Relaxed surfaces of LiCrSiO4 (Pnma)

Miller indices refer to the conventional cell with roughly a = 10.0 Å, b = 5.7 Å, c = 4.7 Å. A slab's termination, or an adsorbate's site, needn't be the most stable one. Unless it was free, the lattice is the bulk crystal's, which may come from another functional.

A (010) slab (8 Cr, 8 Li, 32 O and 8 Si atoms), relaxed in r2SCAN:
56
Lattice="4.7053 0 0 0 10.0181 0 0 0 25.6387" pbc="T T F"
Li 2.553 5.185 7.16
O 3.271 1.995 7.413
O 3.659 6.826 7.356
Si 2.564 0.972 8.44
O 3.926 4.457 8.367
O 1.371 6.047 8.448
O 3.077 9.451 8.418
O 0.968 1.064 8.544
Si 4.472 5.978 8.475
Cr 4.558 2.62 8.686
Cr 2.48 7.693 8.673
O 3.366 1.605 9.837
O 3.703 6.661 9.818
Li 4.661 9.961 9.799
Li 2.366 5.026 10.002
O 1.059 3.298 10.164
O 1.302 8.287 10.165
O 1.443 0.584 11.434
Cr 2.364 2.308 11.389
O 3.411 4.001 11.355
Si 0.307 4.092 11.409
O 0.918 5.594 11.404
Cr 0.001 7.329 11.417
O 3.655 9 11.358
Si 2.055 9.112 11.399
O 1.301 8.304 12.649
O 1.064 3.3 12.658
Li 4.704 0.051 12.769
Li 2.351 4.958 12.87
O 3.417 1.709 12.981
O 3.654 6.723 12.99
Si 2.659 0.917 14.229
O 3.796 4.425 14.205
Si 4.408 5.916 14.24
Cr 2.353 7.699 14.222
O 3.271 9.433 14.234
O 1.059 1.008 14.284
Cr 0.011 2.701 14.25
O 1.302 6.027 14.281
O 3.412 1.711 15.474
O 3.654 6.74 15.474
Li 0.014 10.001 15.636
O 1.013 3.404 15.802
Li 2.309 5.066 15.84
O 1.35 8.366 15.821
Cr 2.205 2.389 16.953
Cr 0.127 7.334 16.966
O 3.321 3.945 17.095
Si 0.211 4.037 17.198
O 0.725 5.576 17.22
Si 2.119 9.049 17.164
O 3.724 8.981 17.19
O 1.573 0.552 17.272
O 0.918 3.014 18.225
O 1.306 8.201 18.283
Li 0.201 9.842 18.478

A (010) slab (8 Cr, 8 Li, 32 O and 8 Si atoms), relaxed in r2SCAN with the first 22 atoms held:
56
Lattice="4.7053 0 0 0 10.0181 0 0 0 25.4637" pbc="T T F"
O 1.461 0.578 11.4
Cr 2.364 2.322 11.4
O 3.391 4.008 11.4
Si 0.286 4.087 11.4
O 0.892 5.587 11.4
Cr 4.694 7.331 11.4
O 3.667 9.017 11.4
Si 2.066 9.096 11.4
O 1.05 3.289 12.644
O 1.303 8.298 12.644
Li 0 0 12.819
Li 2.353 5.009 12.819
O 3.403 1.72 12.994
O 3.655 6.729 12.994
Si 2.639 0.922 14.239
O 1.038 1.001 14.239
Cr 0.011 2.687 14.239
O 3.814 4.431 14.239
Si 4.419 5.931 14.239
O 1.314 6.01 14.239
Cr 2.341 7.696 14.239
O 3.244 9.44 14.239
Li 4.534 0.229 7.167
Li 2.524 5.238 7.167
O 3.392 1.832 7.305
O 3.666 6.842 7.305
O 3.889 4.467 8.292
O 3.168 9.476 8.293
O 1.003 1.028 8.416
O 1.35 6.038 8.416
Si 2.607 0.98 8.453
Si 4.451 5.989 8.452
Cr 4.619 2.698 8.624
Cr 2.44 7.706 8.625
O 3.342 1.629 9.806
O 3.715 6.638 9.805
Li 0.005 0.09 10.054
O 1.037 3.308 10.137
Li 2.347 5.096 10.053
O 1.316 8.317 10.137
O 3.411 1.737 15.456
O 3.647 6.747 15.456
Li 0.003 0.058 15.816
O 1.046 3.35 15.794
Li 2.349 5.067 15.816
O 1.307 8.359 15.794
Cr 2.221 2.371 16.993
Cr 0.131 7.38 16.993
O 1.634 0.575 17.109
O 3.366 3.884 17.091
O 0.719 5.584 17.109
O 3.692 8.894 17.091
Si 0.25 4.043 17.16
Si 2.103 9.052 17.16
O 1.025 3.082 18.209
O 1.328 8.091 18.209

A (101) slab (12 Cr, 12 Li, 48 O and 12 Si atoms), relaxed in r2SCAN:
84
Lattice="5.6793 0 0 0 11.068 0 0 0 27.0567" pbc="T T F"
Li 2.644 10.76 7.359
Li 5.538 5.312 7.468
O 2.823 3.403 7.647
O 0.126 3.466 7.642
O 1.471 9.439 7.563
O 4.222 9.855 8.256
Cr 4.31 2.558 8.42
Si 1.501 3.788 8.505
O 4.259 6.076 8.576
Cr 4.216 7.997 8.611
O 1.365 5.414 8.741
O 3.039 0.971 8.947
O 5.526 1.029 9.037
Si 1.4 9.088 9.077
Si 4.311 11.042 9.362
O 0.167 8.021 9.522
O 2.625 8.01 9.57
O 4.281 3.649 9.944
O 1.464 3.053 9.976
Si 4.247 5.265 9.966
Cr 1.443 1.116 10.194
Cr 1.404 6.566 10.301
O 1.407 10.19 10.268
O 4.268 10.436 10.853
O 2.999 5.637 10.99
O 5.487 5.655 11.002
Li 0.047 3.538 11.384
Li 2.837 3.523 11.4
Li 0.038 9.114 11.424
Li 2.793 9.116 11.412
O 0.199 1.429 11.82
O 2.689 1.435 11.821
O 1.409 7.707 11.933
Cr 4.276 0.453 12.505
O 4.253 7.918 12.464
Cr 4.258 5.959 12.592
O 4.273 4.005 12.795
Si 1.44 1.823 12.853
O 1.437 3.437 12.969
O 3.014 10.075 13.274
O 5.504 10.067 13.277
Si 1.415 7.11 13.418
Si 4.254 9.026 13.639
O 0.174 6.061 13.783
O 2.665 6.068 13.78
O 4.277 1.63 14.088
Si 4.28 3.245 14.204
O 1.433 1.062 14.262
Cr 1.418 10.177 14.465
Cr 1.436 4.615 14.552
O 1.414 8.218 14.593
O 4.249 8.428 15.124
O 3.038 3.639 15.237
O 5.529 3.632 15.236
Li 2.878 7.021 15.633
Li 5.633 7.021 15.645
Li 2.887 1.529 15.673
Li 5.677 1.545 15.657
O 0.159 10.498 16.066
O 2.648 10.48 16.055
O 1.428 5.699 16.204
O 4.247 5.946 16.789
Cr 4.244 9.57 16.756
Cr 4.283 3.952 16.864
O 1.442 1.418 17.113
O 4.304 2.014 17.08
Si 1.407 10.87 17.091
O 3.007 8.115 17.535
O 5.465 8.125 17.487
Si 1.471 5.093 17.695
O 2.687 4.039 18.02
Si 4.24 7.048 17.98
O 0.199 4.097 18.11
O 4.205 10.721 18.316
Cr 1.376 8.138 18.446
O 1.419 10.059 18.481
Si 4.34 1.279 18.552
Cr 1.47 2.509 18.637
O 1.383 6.28 18.8
O 2.965 1.602 19.415
O 5.662 1.664 19.409
O 4.311 6.697 19.494
Li 2.698 10.823 19.589
Li 5.484 5.376 19.698

A (121) slab (20 Cr, 20 Li, 80 O and 20 Si atoms), relaxed in r2SCAN with the first 48 atoms held:
140
Lattice="10.9915 0 0 4.0285 10.3089 0 0 0 26.0454" pbc="T T F"
O 2.532 5.057 10.971
Si 3.05 6.589 11.021
O 5.018 3.863 11.054
O 7.665 4.595 11.084
O 6.013 1.026 11.244
Cr 6.786 2.832 11.202
Cr 8.781 7.983 11.214
O 11.147 1.386 11.556
O 2.823 2.121 11.574
O 10.549 8.832 11.817
O 8.5 2.051 11.865
O 5.234 8.761 12.109
O 7.902 9.496 12.127
O 13.035 9.856 12.439
Cr 10.268 2.899 12.469
Cr 12.262 8.051 12.481
O 11.383 6.288 12.599
O 3.039 7.02 12.629
Si 5.007 4.293 12.662
O 5.525 5.825 12.711
O 8.716 6.949 12.92
Si 6.531 9.378 12.949
Li 0 0 13.023
Li 5.496 0 13.023
Li 2.014 5.154 13.023
Li 7.51 5.154 13.023
Si 8.489 0.931 13.096
O 6.304 3.36 13.126
O 9.495 4.484 13.334
O 11.981 3.289 13.417
O 3.637 4.021 13.446
Si 10.013 6.016 13.384
O 1.985 0.453 13.607
Cr 2.758 2.258 13.565
Cr 4.752 7.41 13.576
O 7.118 0.813 13.919
O 9.786 1.548 13.937
O 4.471 1.477 14.228
O 6.52 8.258 14.18
O 12.197 8.188 14.471
O 3.873 8.923 14.489
Cr 6.239 2.326 14.832
Cr 8.234 7.477 14.843
O 9.007 9.282 14.801
Si 11.97 3.72 15.024
O 7.355 5.714 14.962
O 10.002 6.446 14.991
O 12.488 5.251 15.074
O 5.793 3.195 7.088
O 13.19 10.014 7.412
O 11.483 1.396 7.559
O 5.988 0.606 7.677
O 8.47 7.53 7.818
O 13.581 6.955 7.892
Cr 7.109 4.09 8.03
O 11.105 8.035 8.021
Cr 9.648 9.058 7.962
Si 10.347 0.469 8.217
Li 2.243 1.275 8.246
Si 5.504 2.046 8.212
Si 2.145 5.484 8.226
Li 10.101 6.392 8.24
Li 4.545 6.631 8.229
O 5.801 8.233 8.221
Li 7.878 0.918 8.265
O 11.644 4.987 8.347
O 6.525 5.776 8.441
O 3.385 4.539 8.452
Si 7.085 7.318 8.595
O 8.967 4.401 8.661
Cr 12.786 8.61 8.735
Cr 10.779 3.154 8.871
O 4.098 1.973 9.003
O 9.612 1.683 9.102
O 6.77 2.622 9.214
O 14.63 9.56 9.366
O 1.513 2.673 9.6
O 9.236 9.353 9.792
O 11.896 10.035 9.768
O 2.073 0.161 10.035
Cr 3.316 3.468 10.086
Cr 5.282 8.691 10.052
O 4.399 6.898 10.213
Si 9.032 4.859 10.255
O 9.565 6.391 10.319
O 7.098 7.59 10.25
O 12.742 7.497 10.536
Li 4.007 0.569 10.59
Si 10.562 9.954 10.619
Li 9.489 0.534 10.676
O 10.342 3.95 10.72
Li 11.464 5.779 10.731
Li 6.047 5.874 10.714
Si 1.535 1.496 10.764
Li 8.973 4.434 15.331
Li 3.556 4.529 15.314
O 4.678 6.359 15.326
Si 13.485 8.813 15.281
Si 4.458 0.355 15.426
Li 5.531 9.775 15.37
O 2.278 2.812 15.509
Li 11.013 9.739 15.456
O 5.455 3.918 15.726
O 7.922 2.719 15.795
O 10.621 3.411 15.832
Si 5.988 5.449 15.79
Cr 9.738 1.618 15.993
Cr 11.704 6.841 15.959
O 12.947 10.148 16.01
O 3.124 0.274 16.277
O 5.784 0.956 16.254
O 13.507 7.636 16.446
O 0.39 0.749 16.679
O 8.25 7.686 16.832
O 5.408 8.626 16.944
O 10.922 8.335 17.043
Cr 4.241 7.154 17.174
Cr 2.234 1.699 17.31
O 6.053 5.908 17.384
Si 7.935 2.991 17.451
O 8.495 4.533 17.605
O 11.635 5.77 17.593
O 3.376 5.322 17.698
O 9.219 2.076 17.825
Li 10.475 3.679 17.816
Li 4.919 3.917 17.805
Si 12.875 4.825 17.819
Si 9.516 8.263 17.834
Li 12.776 9.034 17.799
Li 7.141 9.391 17.78
Si 4.673 9.841 17.828
O 3.915 2.274 18.024
Cr 7.912 6.219 18.015
Cr 5.372 1.251 18.083
O 6.55 2.779 18.227
O 1.439 3.354 18.154
O 9.032 9.703 18.369
O 3.536 8.914 18.486
O 1.83 0.295 18.633
O 9.227 7.114 18.957

A (120) slab (16 Cr, 16 Li, 64 O and 16 Si atoms), relaxed in r2SCAN:
112
Lattice="4.7053 0 0 0 20.8255 0 0 0 27.1754" pbc="T T F"
O 3.184 0.577 7.207
Li 0.106 8.594 7.49
Li 4.29 18.119 7.677
O 1.23 7.067 8.138
Cr 4.492 1.309 8.398
O 1.405 9.646 8.37
Si 2.468 20.548 8.374
O 2.864 18.977 8.473
O 0.855 20.602 8.45
O 3.924 16.549 8.56
O 3.633 8.164 8.916
Si 2.025 8.289 8.906
O 1.026 2.335 9.426
O 3.281 0.533 9.638
Cr 0.07 6.745 9.645
Cr 2.528 17.423 9.647
Li 0.089 9.98 9.719
Si 4.563 15.748 9.837
O 3.507 11.48 9.931
O 1.458 15.882 9.888
O 0.81 4.992 9.987
O 4.049 14.273 10.174
O 3.438 3.29 10.285
Li 0.017 20.13 10.287
Si 0.317 3.534 10.362
O 1.334 7.973 10.441
O 1.308 18.456 10.818
Cr 2.348 1.823 10.916
Cr 4.673 12.612 10.952
O 3.731 16.714 10.991
Si 2.688 10.917 11.214
O 1.086 11.046 11.208
O 3.628 6.533 11.258
O 1.402 0.162 11.429
Li 2.344 4.877 11.411
Li 2.493 14.985 11.364
O 3.235 9.467 11.667
O 3.646 19.421 11.742
O 1.095 3.113 11.784
Si 2.052 19.56 11.818
Cr 2.325 7.81 12.146
O 1.133 13.654 12.21
O 3.432 11.985 12.329
Cr 0.007 17.826 12.287
O 3.44 1.675 12.567
O 1.294 6.182 12.615
Si 4.4 6.088 12.663
Li 4.686 10.263 12.832
O 0.934 16.214 12.822
Li 0.046 0.002 12.986
O 3.823 4.61 13.003
O 3.457 14.632 13.152
Si 0.35 14.746 13.176
O 1.296 19.12 13.223
Cr 0.059 2.988 13.5
O 1.278 8.831 13.519
O 3.631 7.175 13.656
Cr 2.412 13.019 13.675
Si 2.703 1.26 13.999
O 1.105 1.375 14.024
O 3.648 17.712 13.952
O 1.47 11.396 14.172
Li 2.399 16.004 14.19
Li 2.334 5.743 14.343
O 3.286 20.618 14.354
Si 2.047 9.919 14.512
O 3.646 9.825 14.561
O 1.087 14.331 14.608
O 1.08 4.022 14.846
Cr 2.36 19.006 14.888
O 3.486 2.353 14.965
Cr 4.678 8.196 15.029
O 3.448 12.893 15.391
Si 4.405 17.271 15.357
O 1.293 17.411 15.434
O 0.882 6.539 15.508
O 3.754 15.845 15.747
Li 0.14 1.022 15.811
Li 4.696 11.13 15.764
O 1.276 9.474 15.918
O 3.439 4.961 15.968
Si 0.335 5.089 15.961
Cr 2.321 3.394 16.223
O 1.378 20.117 16.185
Cr 4.701 14.184 16.259
O 3.66 18.376 16.358
O 3.687 8.033 16.734
Si 2.669 12.472 16.813
O 1.085 12.716 16.891
Li 2.37 16.702 16.888
O 1.697 1.733 17.001
O 1.154 4.526 17.244
O 3.162 11.014 17.189
O 3.811 0.124 17.287
Si 2.21 0.259 17.338
Li 2.441 6.026 17.457
Cr 2.422 9.261 17.53
O 0.928 15.473 17.538
Cr 0.175 19.409 17.528
O 3.379 13.671 17.749
Si 4.378 7.717 18.269
O 1.281 7.842 18.259
O 1.572 20.283 18.616
O 3.208 16.23 18.725
O 0.512 17.855 18.702
O 3.758 6.361 18.805
Cr 2.139 14.698 18.777
Si 0.115 16.284 18.801
O 3.583 8.939 19.037
Li 1.937 18.713 19.498
Li 2.459 7.413 19.685
O 0.831 15.43 19.968
